Relaxed structures from a DFT study of Mg on Ga's site at the antiphase boundary on (110) in GaAs (F-43m); after sliding sideways from the ideal structure

They can include metastable forms, forms that only their symmetry keeps from distorting, and reference structures, such as a clean host or a free molecule. Many lattices were held, and may come from another functional. Learned potentials proposed many of the starting structures, and made any amorphous part.

A periodic cell with the fault and a point defect at one site (108 As, 107 Ga and 1 Mg atoms, charge -1), relaxed in r2SCAN:
216
Lattice="0 11.3437 0 -12.0318 0 0 0 0 36.1827" pbc="T T T"
As -8.016 4.404 0.942
As -4.016 4.403 0.942
As 0 10.087 0.911
Ga -10.027 2.989 0.976
Ga -6.016 2.984 0.964
Ga -2.005 2.988 0.976
As 0 4.408 0.952
Ga -10.029 8.667 0.964
Ga -6.016 8.685 0.959
Ga -2.003 8.667 0.964
As -8.027 10.092 0.951
As -4.005 10.092 0.951
Ga 0 0.134 2.927
Ga -8.002 5.841 2.93
Ga -4.03 5.841 2.929
Ga -8.029 0.162 2.963
Ga -4.003 0.162 2.963
As -10.033 1.58 2.989
As -6.016 1.573 2.979
As -1.999 1.58 2.989
Ga 0 5.828 2.957
As -10.014 7.231 2.959
As -2.018 7.231 2.959
As -6.016 7.277 2.965
As -7.997 4.461 4.934
As -4.035 4.461 4.934
As 0 10.044 4.866
Ga -6.016 3.02 4.984
Ga -9.99 3.05 4.991
Ga -2.042 3.051 4.991
As 0 4.425 4.954
Ga -10.037 8.676 4.958
Ga -6.016 8.708 4.986
Ga -1.995 8.676 4.958
As -8.032 10.101 4.962
As -4 10.102 4.962
Mg -0.001 0.135 6.945
As -6.016 1.487 6.944
As -9.95 1.576 6.948
As -2.083 1.577 6.948
As -10.025 7.169 6.952
As -6.016 7.178 6.951
As -2.007 7.169 6.952
Ga -8.027 0.069 7.059
Ga -4.006 0.069 7.059
Ga -8.021 5.721 7.053
Ga -4.011 5.72 7.053
Ga 0 5.715 7.052
Ga 0 4.211 8.946
Ga -8.042 9.875 8.935
Ga -3.99 9.875 8.935
Ga 0 9.874 8.888
As -6.016 2.754 9.046
Ga -8.011 4.226 8.958
Ga -4.021 4.226 8.958
As -10.006 2.784 9.064
As -2.026 2.785 9.065
As -10.027 8.4 9.078
As -6.016 8.443 9.052
As -2.004 8.4 9.078
Ga -10.044 1.225 11.008
Ga -6.016 1.225 11.008
Ga -1.988 1.225 11.008
As 0 5.495 11.048
Ga -10.007 6.883 11.018
Ga -6.016 6.921 11.023
Ga -2.025 6.883 11.019
As 0 11.136 11.041
As -8.027 11.167 11.037
As -4.005 11.167 11.037
As -7.998 5.488 11.066
As -4.034 5.488 11.066
As -10.028 2.668 13.019
As -6.016 2.653 13.027
As -2.005 2.668 13.019
Ga 0 4.087 13.04
As -10.029 8.344 13.017
As -2.002 8.345 13.017
As -6.016 8.358 13.026
Ga -8.028 9.766 13.039
Ga -4.004 9.766 13.039
Ga -8.014 4.075 13.051
Ga -4.018 4.075 13.051
Ga 0 9.776 13.052
Ga -6.016 1.243 15.034
Ga -10.03 1.256 15.031
Ga -2.002 1.256 15.031
As -8.021 5.508 15.046
As -4.011 5.508 15.046
As 0 5.51 15.043
Ga -10.026 6.929 15.025
Ga -6.016 6.927 15.026
Ga -2.006 6.929 15.024
As -8.027 11.179 15.048
As -4.006 11.179 15.048
As 0 11.181 15.064
As -10.027 2.676 17.047
As -6.016 2.672 17.044
As -2.006 2.676 17.046
Ga -8.021 4.094 17.042
Ga -4.012 4.094 17.042
Ga 0 4.096 17.039
As -10.028 8.342 17.047
As -6.016 8.345 17.044
As -2.004 8.342 17.047
Ga -8.024 9.761 17.041
Ga -4.008 9.761 17.041
Ga 0 9.764 17.052
As -8.021 5.511 19.046
As -4.012 5.511 19.046
As 0 5.511 19.045
As -8.022 11.183 19.043
As -4.01 11.183 19.043
Ga -10.027 1.258 19.053
Ga -6.016 1.257 19.051
Ga -2.005 1.258 19.053
Ga -10.027 6.928 19.054
Ga -6.016 6.93 19.052
Ga -2.006 6.928 19.054
As 0 11.184 19.052
Ga -8.021 4.094 21.041
Ga -4.012 4.094 21.041
Ga 0 4.094 21.04
Ga -8.022 9.767 21.039
Ga -4.011 9.767 21.039
Ga 0 9.766 21.044
As -10.026 2.677 21.07
As -6.016 2.675 21.069
As -2.006 2.677 21.07
As -10.027 8.348 21.07
As -6.016 8.349 21.069
As -2.006 8.348 21.07
As -8.021 5.496 23.045
As -4.011 5.496 23.045
As 0 5.497 23.045
As -8.022 11.168 23.045
As -4.011 11.168 23.045
As 0 11.169 23.047
Ga -10.027 1.237 23.068
Ga -6.016 1.236 23.068
Ga -2.006 1.237 23.068
Ga -10.026 6.908 23.068
Ga -6.016 6.909 23.067
Ga -2.006 6.908 23.068
As -10.026 2.756 25.036
As -6.016 2.754 25.036
As -2.006 2.756 25.036
As -10.027 8.427 25.036
As -6.016 8.428 25.036
As -2.006 8.427 25.036
Ga -8.021 4.213 25.142
Ga -4.012 4.213 25.142
Ga 0 4.212 25.142
Ga -8.022 9.884 25.142
Ga -4.011 9.884 25.142
Ga 0 9.884 25.141
Ga -8.022 0.039 27.035
Ga -4.01 0.038 27.035
Ga 0 0.039 27.031
Ga -8.021 5.71 27.034
Ga -4.011 5.71 27.034
Ga 0 5.71 27.035
As -10.027 1.496 27.139
As -6.016 1.495 27.139
As -2.005 1.496 27.14
As -10.027 7.167 27.139
As -6.016 7.168 27.139
As -2.006 7.167 27.14
Ga -10.026 3.014 29.11
Ga -6.016 3.012 29.109
Ga -2.006 3.014 29.11
As -8.02 4.425 29.13
As -4.012 4.425 29.13
As 0 4.425 29.131
Ga -10.026 8.686 29.108
Ga -6.016 8.686 29.109
Ga -2.006 8.686 29.108
As -8.022 10.098 29.131
As -4.011 10.098 29.131
As 0 10.097 29.125
Ga -8.022 0.155 31.138
Ga -4.01 0.155 31.138
Ga 0 0.156 31.127
As -10.026 1.575 31.107
As -6.016 1.572 31.107
As -2.006 1.575 31.107
Ga -8.02 5.827 31.135
Ga -4.012 5.827 31.135
Ga 0 5.827 31.136
As -10.026 7.244 31.104
As -6.016 7.246 31.106
As -2.006 7.244 31.104
Ga -10.026 2.995 33.125
Ga -6.016 2.99 33.125
Ga -2.006 2.995 33.125
As -8.019 4.411 33.13
As -4.013 4.411 33.13
As 0 4.412 33.133
Ga -10.027 8.662 33.122
Ga -6.016 8.663 33.125
Ga -2.005 8.662 33.122
As -8.022 10.081 33.133
As -4.01 10.081 33.133
As 0 10.08 33.115
Ga -8.027 0.158 35.135
Ga -4.006 0.158 35.136
Ga 0 0.158 35.111
As -10.028 1.58 35.131
As -6.016 1.569 35.128
As -2.004 1.58 35.131
Ga -8.02 5.828 35.135
Ga -4.012 5.827 35.135
Ga 0 5.827 35.14
As -10.026 7.246 35.13
As -2.007 7.246 35.13
As -6.016 7.251 35.134

A periodic cell with the fault and a point defect at one site (108 As, 107 Ga and 1 Mg atoms, charge -1), relaxed in r2SCAN:
216
Lattice="0 11.3437 0 -12.0318 0 0 0 0 36.1827" pbc="T T T"
Ga -6.005 8.675 0.944
Ga -2.031 8.676 0.944
As -8.017 10.065 0.929
As -4.018 10.11 0.94
As -0.02 10.066 0.928
Ga -10.034 2.971 0.955
Ga -6.03 3.001 0.976
Ga -2.006 3.001 0.976
As -8.035 4.417 0.96
As -4.018 4.414 0.956
As -0.001 4.417 0.959
Ga -10.034 8.664 0.966
Ga -8.046 0.149 2.918
Ga -12.02 0.15 2.918
As -10.033 1.535 2.91
Ga -4.017 0.181 2.953
As -6.035 1.577 2.983
As -2 1.578 2.983
Ga -4.017 5.844 2.957
Ga -7.999 5.853 2.964
Ga -0.035 5.853 2.964
As -10.033 7.246 2.974
As -6.008 7.28 2.959
As -2.026 7.28 2.959
As -4.016 4.426 4.95
As -7.975 4.48 4.946
As -0.055 4.481 4.946
Mg -10.031 3.006 4.992
Ga -6.029 3.055 4.974
Ga -2.002 3.057 4.974
Ga -10.031 8.689 4.978
Ga -6.025 8.703 4.979
Ga -2.005 8.703 4.979
As -8.031 10.109 4.95
As -4.015 10.111 4.953
As 0.001 10.11 4.95
As -6.031 1.497 6.935
As -1.995 1.498 6.935
As -10.028 7.157 6.945
Ga -4.012 0.061 7.046
As -10.028 1.45 7.034
Ga -8.001 5.718 7.031
Ga -4.012 5.717 7.041
Ga -0.023 5.718 7.032
As -6.012 7.183 6.962
As -2.013 7.183 6.961
Ga -12.025 0.022 7.076
Ga -8.032 0.021 7.075
Ga -12.021 4.207 8.927
Ga -8.032 4.208 8.928
Ga -4.01 4.205 8.931
Ga -7.998 9.856 8.946
Ga -4.01 9.901 8.944
Ga -0.021 9.856 8.946
As -6.02 2.753 9.043
As -2.001 2.752 9.043
As -10.026 8.423 9.046
As -10.026 2.737 9.095
As -5.991 8.422 9.072
As -2.028 8.422 9.072
Ga -10.024 1.236 11.044
Ga -6.017 1.236 11.01
Ga -1.997 1.236 11.011
As -12.03 5.49 11.038
As -8.018 5.49 11.039
As -4.008 5.475 11.046
Ga -10.024 6.902 11.007
Ga -6.006 6.892 11.02
Ga -2.01 6.892 11.02
As -12.027 11.162 11.042
As -8.02 11.163 11.042
As -4.007 11.176 11.049
As -10.021 2.674 13.045
As -6.015 2.671 13.021
As -1.995 2.671 13.021
Ga -12.025 4.094 13.042
Ga -8.017 4.093 13.042
Ga -4.005 4.081 13.046
As -10.021 8.344 13.016
As -6.009 8.342 13.021
As -2.002 8.342 13.021
Ga -12.028 9.762 13.04
Ga -8.015 9.762 13.04
Ga -4.006 9.763 13.041
Ga -10.02 1.255 15.044
Ga -6.012 1.253 15.029
Ga -1.996 1.253 15.03
As -12.026 5.512 15.046
As -8.015 5.512 15.045
As -4.004 5.507 15.045
Ga -10.021 6.93 15.027
Ga -6.008 6.927 15.03
Ga -2 6.928 15.031
As -12.024 11.178 15.047
As -8.016 11.178 15.047
As -4.004 11.181 15.045
As -6.01 2.674 17.043
As -1.998 2.673 17.044
Ga -12.026 4.094 17.041
Ga -8.015 4.094 17.041
Ga -4.004 4.092 17.041
As -10.02 8.345 17.045
As -6.008 8.346 17.045
As -2 8.345 17.047
Ga -12.026 9.763 17.043
Ga -8.015 9.763 17.042
Ga -4.004 9.766 17.042
As -10.02 2.675 17.054
As -12.026 5.512 19.044
As -8.015 5.512 19.043
As -4.005 5.511 19.043
As -12.026 11.183 19.044
As -8.016 11.183 19.044
As -4.005 11.185 19.044
Ga -10.021 1.258 19.059
Ga -6.011 1.258 19.052
Ga -1.999 1.258 19.053
Ga -10.021 6.929 19.053
Ga -6.009 6.93 19.053
Ga -2 6.929 19.054
Ga -12.028 4.095 21.04
Ga -8.016 4.096 21.04
Ga -4.007 4.095 21.04
Ga -12.028 9.766 21.04
Ga -8.016 9.767 21.04
Ga -4.007 9.768 21.04
As -10.022 2.678 21.071
As -6.012 2.676 21.068
As -2.001 2.677 21.069
As -10.022 8.349 21.068
As -6.011 8.348 21.068
As -2.002 8.349 21.069
As -12.029 5.498 23.044
As -8.018 5.498 23.044
As -4.008 5.497 23.044
As -12.029 11.169 23.043
As -8.019 11.169 23.044
As -4.008 11.169 23.044
Ga -10.024 1.237 23.068
Ga -6.014 1.237 23.068
Ga -2.003 1.237 23.068
Ga -10.024 6.91 23.068
Ga -6.013 6.909 23.068
Ga -2.003 6.91 23.068
As -10.026 2.757 25.033
As -6.016 2.757 25.035
As -2.005 2.757 25.035
As -10.026 8.428 25.035
As -6.015 8.428 25.035
As -2.006 8.429 25.035
Ga -8.021 4.214 25.142
Ga -4.01 4.214 25.142
Ga 0 4.214 25.141
Ga -8.02 9.886 25.142
Ga -4.01 9.886 25.142
Ga 0 9.885 25.141
Ga -8.023 0.04 27.034
Ga -4.012 0.041 27.036
Ga -0.002 0.04 27.034
Ga -8.023 5.712 27.035
Ga -4.012 5.711 27.036
Ga -0.002 5.712 27.035
As -10.028 1.498 27.135
As -6.018 1.497 27.138
As -2.007 1.497 27.139
As -10.028 7.168 27.138
As -6.017 7.168 27.137
As -2.007 7.168 27.138
Ga -10.03 3.017 29.103
Ga -6.02 3.015 29.11
Ga -2.009 3.016 29.111
As -8.025 4.429 29.131
As -4.015 4.427 29.131
As -0.004 4.429 29.13
Ga -10.03 8.688 29.109
Ga -6.019 8.687 29.108
Ga -2.01 8.688 29.108
As -8.024 10.098 29.128
As -4.015 10.1 29.13
As -0.004 10.098 29.127
Ga -8.027 0.155 31.135
Ga -4.016 0.158 31.137
Ga -0.005 0.156 31.134
As -10.032 1.574 31.093
As -6.023 1.574 31.105
As -2.01 1.575 31.106
Ga -8.026 5.832 31.138
Ga -4.016 5.829 31.138
Ga -0.006 5.832 31.137
As -10.032 7.25 31.106
As -6.02 7.248 31.104
As -2.012 7.249 31.104
Ga -10.033 2.995 33.106
Ga -6.027 2.994 33.124
Ga -2.008 2.996 33.123
As -8.029 4.415 33.13
As -4.018 4.406 33.128
As -0.006 4.415 33.129
Ga -10.034 8.666 33.128
Ga -6.021 8.665 33.124
Ga -2.014 8.666 33.123
As -8.027 10.083 33.129
As -4.018 10.087 33.133
As -0.008 10.084 33.129
Ga -8.032 0.161 35.133
Ga -4.019 0.177 35.13
Ga -0.005 0.161 35.133
As -10.034 1.582 35.103
As -6.029 1.586 35.133
As -2.009 1.586 35.133
Ga -8.029 5.824 35.144
Ga -4.018 5.82 35.135
Ga -0.008 5.825 35.144
As -10.034 7.244 35.132
As -6.018 7.241 35.124
As -2.018 7.242 35.123

A periodic cell with the fault and a point defect at one site (108 As, 107 Ga and 1 Mg atoms, charge -1), relaxed in r2SCAN:
216
Lattice="0 11.3437 0 -12.0318 0 0 0 0 36.1827" pbc="T T T"
As -8.008 4.44 0.937
As -4.024 4.439 0.937
Ga -10.04 8.659 0.933
Ga -1.991 8.659 0.933
As 0 10.035 0.884
Ga -10.001 3.015 0.982
Ga -6.016 3.006 0.97
Ga -2.03 3.015 0.982
As 0 4.412 0.951
Ga -6.016 8.694 0.964
As -8.033 10.091 0.959
As -3.999 10.091 0.959
Ga -8.022 5.85 2.947
Ga -4.009 5.85 2.948
Ga 0 5.837 2.949
Ga -8.029 0.2 2.951
Ga -4.003 0.2 2.951
Mg 0 0.156 2.95
As -9.977 1.631 2.978
As -6.016 1.578 2.977
As -2.055 1.632 2.978
As -10.029 7.259 2.973
As -6.016 7.266 2.973
As -2.003 7.259 2.973
As 0 4.424 4.948
As -8.034 10.1 4.943
As -3.997 10.1 4.942
Ga -9.996 3.04 4.956
Ga -6.016 3.027 4.97
Ga -2.035 3.04 4.957
As -8.004 4.459 4.965
As -4.027 4.459 4.965
Ga -10.042 8.674 5.006
Ga -6.016 8.712 4.973
Ga -1.99 8.674 5.006
As 0 10.045 5.022
As -10.032 1.499 6.932
As -6.016 1.491 6.939
As -1.999 1.499 6.932
Ga -8.03 0.042 7.035
Ga -4.002 0.042 7.034
Ga 0 5.703 7.042
As -10.011 7.142 6.964
As -2.021 7.142 6.964
As -6.016 7.189 6.955
Ga 0 0.021 7.064
Ga -7.998 5.714 7.066
Ga -4.033 5.714 7.067
Ga -8.012 4.197 8.942
Ga -4.019 4.197 8.942
Ga 0 4.203 8.932
Ga -8.026 9.89 8.934
Ga -4.006 9.89 8.934
As -10.024 2.749 9.043
As -2.007 2.748 9.043
Ga 0 9.894 8.965
As -6.016 2.735 9.053
As -10.027 8.426 9.052
As -6.016 8.442 9.059
As -2.004 8.427 9.052
Ga -10.027 1.236 11.012
Ga -6.016 1.223 11.016
Ga -2.005 1.236 11.012
As -8.02 5.493 11.04
As -4.011 5.493 11.04
As 0 5.493 11.035
Ga -10.026 6.907 11.011
Ga -6.016 6.907 11.011
Ga -2.006 6.907 11.011
As -8.026 11.164 11.044
As -4.006 11.164 11.044
As 0 11.167 11.066
As -10.027 2.677 13.018
As -6.016 2.673 13.016
As -2.005 2.677 13.018
Ga -8.02 4.094 13.041
Ga -4.011 4.094 13.041
Ga 0 4.096 13.038
As -10.027 8.343 13.021
As -6.016 8.345 13.019
As -2.005 8.343 13.021
Ga -8.023 9.762 13.042
Ga -4.009 9.762 13.041
Ga 0 9.763 13.056
Ga -10.026 1.259 15.028
Ga -6.016 1.257 15.027
Ga -2.005 1.259 15.028
As -8.021 5.51 15.045
As -4.011 5.51 15.045
As 0 5.51 15.044
Ga -10.026 6.928 15.031
Ga -6.016 6.929 15.029
Ga -2.006 6.928 15.031
As -8.022 11.183 15.043
As -4.01 11.182 15.043
As 0 11.184 15.053
As -10.026 2.675 17.044
As -6.016 2.674 17.042
As -2.006 2.675 17.044
Ga -8.021 4.093 17.041
Ga -4.011 4.093 17.041
Ga 0 4.093 17.04
As -10.027 8.346 17.045
As -6.016 8.348 17.042
As -2.005 8.346 17.045
Ga -8.022 9.766 17.04
Ga -4.01 9.766 17.04
Ga 0 9.766 17.046
As -8.021 5.511 19.042
As -4.011 5.511 19.042
As 0 5.511 19.042
As -8.021 11.183 19.042
As -4.011 11.183 19.042
As 0 11.184 19.045
Ga -10.026 1.258 19.053
Ga -6.016 1.258 19.052
Ga -2.005 1.258 19.053
Ga -10.026 6.929 19.053
Ga -6.016 6.93 19.051
Ga -2.005 6.929 19.053
Ga -8.02 4.094 21.04
Ga -4.011 4.094 21.04
Ga 0 4.094 21.04
Ga -8.021 9.765 21.04
Ga -4.011 9.765 21.04
Ga 0 9.765 21.041
As -10.026 2.676 21.067
As -6.016 2.675 21.067
As -2.006 2.676 21.067
As -10.026 8.347 21.067
As -6.016 8.347 21.067
As -2.006 8.347 21.067
As -8.021 5.494 23.043
As -4.011 5.494 23.043
As 0 5.495 23.043
As -8.022 11.166 23.043
As -4.01 11.166 23.043
As 0 11.167 23.041
Ga -10.026 1.235 23.068
Ga -6.016 1.234 23.068
Ga -2.006 1.235 23.068
Ga -10.026 6.907 23.068
Ga -6.016 6.907 23.068
Ga -2.005 6.906 23.068
As -10.026 2.753 25.035
As -6.016 2.751 25.034
As -2.006 2.753 25.035
As -10.026 8.425 25.033
As -6.016 8.426 25.034
As -2.005 8.425 25.033
Ga -8.02 4.21 25.142
Ga -4.012 4.21 25.142
Ga 0 4.21 25.142
Ga -8.021 9.883 25.143
Ga -4.01 9.883 25.143
Ga 0 9.883 25.138
Ga -8.022 0.037 27.037
Ga -4.01 0.036 27.037
Ga 0 0.038 27.028
Ga -8.021 5.708 27.034
Ga -4.012 5.708 27.034
Ga 0 5.708 27.035
As -10.027 1.495 27.139
As -6.016 1.492 27.139
As -2.005 1.495 27.139
As -10.026 7.164 27.136
As -6.016 7.166 27.137
As -2.006 7.164 27.136
Ga -10.026 3.015 29.112
Ga -6.016 3.011 29.111
Ga -2.006 3.015 29.112
As -8.02 4.425 29.129
As -4.012 4.425 29.129
As 0 4.426 29.131
Ga -10.027 8.683 29.108
Ga -6.016 8.684 29.111
Ga -2.005 8.683 29.108
As -8.022 10.095 29.131
As -4.01 10.095 29.131
As 0 10.095 29.117
Ga -8.026 0.155 31.138
Ga -4.007 0.155 31.138
Ga 0 0.156 31.119
As -10.028 1.576 31.106
As -6.016 1.566 31.103
As -2.005 1.576 31.106
Ga -8.02 5.826 31.138
Ga -4.012 5.826 31.138
Ga 0 5.825 31.141
As -10.026 7.243 31.104
As -6.016 7.247 31.108
As -2.006 7.243 31.104
Ga -10.027 2.987 33.136
Ga -6.016 2.982 33.123
Ga -2.005 2.987 33.136
As -8.016 4.402 33.126
As -4.016 4.402 33.126
As 0 4.406 33.134
Ga -10.029 8.666 33.122
Ga -6.016 8.68 33.12
Ga -2.003 8.666 33.122
As -8.025 10.09 33.135
As -4.006 10.09 33.135
As 0 10.086 33.103
Ga 0 0.13 35.126
Ga -8.028 0.164 35.146
Ga -4.003 0.164 35.146
As -10.034 1.579 35.145
As -6.016 1.577 35.138
As -1.998 1.579 35.145
Ga -8.004 5.836 35.117
Ga -4.028 5.836 35.117
Ga 0 5.828 35.139
As -10.013 7.23 35.113
As -2.018 7.23 35.113
As -6.016 7.271 35.125

A periodic cell with the fault and a point defect at one site (108 As, 107 Ga and 1 Mg atoms, charge -1), relaxed in r2SCAN:
216
Lattice="0 11.3437 0 -12.0318 0 0 0 0 36.1827" pbc="T T T"
As -4.011 4.415 0.949
As -7.977 4.466 0.95
As -0.045 4.466 0.95
As -4.011 10.104 0.95
Mg -10.027 2.977 0.973
Ga -6.026 3.039 0.962
Ga -1.997 3.04 0.962
Ga -10.027 8.675 0.962
Ga -6.019 8.688 0.962
Ga -2.004 8.689 0.961
As -12.029 10.1 0.951
As -8.025 10.1 0.951
Ga -4.011 0.183 2.948
Ga -4.01 5.842 2.94
Ga -7.994 5.852 2.928
Ga -0.028 5.852 2.928
Ga -12.02 0.148 2.983
Ga -8.034 0.147 2.983
As -6.028 1.581 2.969
As -1.995 1.581 2.968
As -10.027 7.246 2.973
As -6.002 7.275 2.988
As -2.02 7.276 2.987
As -10.027 1.522 3.066
As -12.028 4.434 4.939
As -8.026 4.434 4.94
As -4.011 4.428 4.945
Ga -10.027 3.002 4.988
Ga -6.023 3.022 4.964
Ga -2 3.022 4.964
Ga -10.027 8.682 4.97
Ga -5.998 8.688 4.993
Ga -2.025 8.688 4.993
As -8.006 10.073 4.973
As -4.011 10.118 4.96
As -0.016 10.073 4.973
As -6.019 1.5 6.944
As -2.003 1.501 6.944
As -10.027 7.16 6.945
Ga -12.029 0.042 7.048
Ga -8.024 0.042 7.048
As -10.027 1.506 6.969
Ga -8.022 5.702 7.039
Ga -4.011 5.695 7.048
Ga 0 5.701 7.039
As -6.01 7.155 6.954
As -2.012 7.154 6.954
Ga -4.011 0.052 7.051
Ga -12.029 4.21 8.94
Ga -8.024 4.21 8.94
Ga -4.011 4.201 8.941
Ga -8.021 9.883 8.938
Ga -4.011 9.885 8.937
Ga -0.001 9.883 8.938
As -10.027 8.424 9.046
As -10.027 2.752 9.074
As -6.02 2.752 9.053
As -2.002 2.752 9.053
As -6.015 8.425 9.051
As -2.007 8.425 9.05
Ga -10.027 1.232 11.026
Ga -6.017 1.231 11.013
Ga -2.003 1.232 11.013
As -8.021 5.497 11.042
As -4.01 5.493 11.04
As -0.001 5.497 11.041
Ga -10.026 6.909 11.012
Ga -6.015 6.907 11.014
Ga -2.006 6.908 11.014
As -8.022 11.162 11.045
As -4.01 11.165 11.042
As 0.001 11.162 11.045
As -10.027 2.675 13.026
As -6.016 2.674 13.017
As -2.005 2.674 13.018
Ga -8.021 4.094 13.041
Ga -4.011 4.093 13.04
Ga 0 4.095 13.041
As -10.027 8.346 13.02
As -6.015 8.345 13.02
As -2.006 8.345 13.021
Ga -8.02 9.763 13.044
Ga -4.011 9.765 13.043
Ga -0.001 9.763 13.044
Ga -10.027 1.258 15.034
Ga -6.016 1.257 15.029
Ga -2.005 1.258 15.03
As -8.021 5.51 15.044
As -4.01 5.509 15.044
As 0 5.511 15.044
Ga -10.027 6.928 15.03
Ga -6.015 6.928 15.03
Ga -2.006 6.929 15.031
As -8.022 11.183 15.045
As -4.01 11.183 15.044
As 0 11.183 15.045
As -10.027 2.675 17.046
As -6.016 2.674 17.042
As -2.005 2.674 17.044
Ga -8.022 4.094 17.042
Ga -4.01 4.093 17.042
Ga 0 4.094 17.042
As -10.027 8.346 17.043
As -6.016 8.346 17.042
As -2.006 8.346 17.044
Ga -8.022 9.765 17.042
Ga -4.01 9.766 17.042
Ga 0 9.765 17.042
As -8.021 5.512 19.042
As -4.011 5.511 19.042
As 0 5.511 19.042
As -8.022 11.183 19.042
As -4.011 11.183 19.042
As 0 11.182 19.043
Ga -10.027 1.257 19.054
Ga -6.017 1.258 19.053
Ga -2.005 1.257 19.054
Ga -10.027 6.929 19.054
Ga -6.016 6.93 19.053
Ga -2.006 6.929 19.054
Ga -8.021 4.094 21.041
Ga -4.011 4.093 21.041
Ga -0.001 4.094 21.041
Ga -8.021 9.765 21.041
Ga -4.011 9.766 21.041
Ga -0.001 9.764 21.041
As -10.027 2.676 21.065
As -6.016 2.674 21.067
As -2.006 2.675 21.067
As -10.027 8.347 21.067
As -6.016 8.346 21.067
As -2.006 8.347 21.067
As -8.021 5.494 23.043
As -4.011 5.493 23.043
As -0.001 5.495 23.043
As -8.022 11.166 23.042
As -4.011 11.167 23.043
As 0 11.166 23.042
Ga -10.027 1.235 23.065
Ga -6.017 1.235 23.069
Ga -2.006 1.235 23.07
Ga -10.027 6.906 23.07
Ga -6.016 6.906 23.069
Ga -2.007 6.906 23.069
As -10.027 2.754 25.026
As -6.017 2.753 25.035
As -2.006 2.753 25.035
As -10.027 8.425 25.034
As -6.016 8.425 25.033
As -2.007 8.425 25.033
Ga -8.022 4.211 25.144
Ga -4.011 4.21 25.145
Ga 0 4.211 25.144
Ga -8.021 9.882 25.143
Ga -4.011 9.883 25.144
Ga -0.001 9.881 25.142
Ga -8.022 0.036 27.035
Ga -4.011 0.037 27.037
Ga 0 0.035 27.035
Ga -8.022 5.711 27.037
Ga -4.011 5.709 27.037
Ga -0.001 5.711 27.037
As -10.027 1.494 27.127
As -6.018 1.492 27.138
As -2.005 1.493 27.138
As -10.027 7.167 27.139
As -6.016 7.166 27.137
As -2.007 7.167 27.137
Ga -10.027 3.015 29.093
Ga -6.021 3.013 29.111
Ga -2.002 3.014 29.111
As -8.023 4.428 29.13
As -4.012 4.418 29.127
As 0 4.428 29.13
Ga -10.027 8.685 29.115
Ga -6.015 8.685 29.111
Ga -2.007 8.685 29.111
As -8.021 10.096 29.129
As -4.011 10.1 29.133
As -0.002 10.096 29.129
Ga -12.03 0.158 31.136
Ga -8.024 0.158 31.136
Ga -4.011 0.173 31.134
As -10.027 1.578 31.077
As -6.021 1.582 31.109
As -2.002 1.582 31.109
Ga -8.022 5.823 31.147
Ga -4.011 5.818 31.136
Ga -0.001 5.823 31.147
As -10.027 7.242 31.108
As -6.011 7.237 31.099
As -2.011 7.238 31.1
Ga -10.027 2.97 33.111
Ga -6.023 3.001 33.135
Ga -1.999 3.002 33.135
As -12.025 4.416 33.144
As -8.029 4.416 33.144
As -4.011 4.413 33.139
Ga -10.027 8.663 33.128
Ga -6 8.673 33.105
Ga -2.023 8.673 33.105
As -8.009 10.064 33.114
As -4.011 10.107 33.126
As -0.014 10.065 33.115
Ga -12.017 0.152 35.104
Ga -8.037 0.151 35.104
Ga -4.011 0.186 35.135
As -10.027 1.532 35.062
As -6.029 1.583 35.141
As -1.994 1.584 35.141
Ga -4.011 5.844 35.14
As -10.027 7.249 35.135
As -6.004 7.278 35.119
As -2.019 7.279 35.119
Ga -7.996 5.851 35.152
Ga -0.027 5.852 35.152
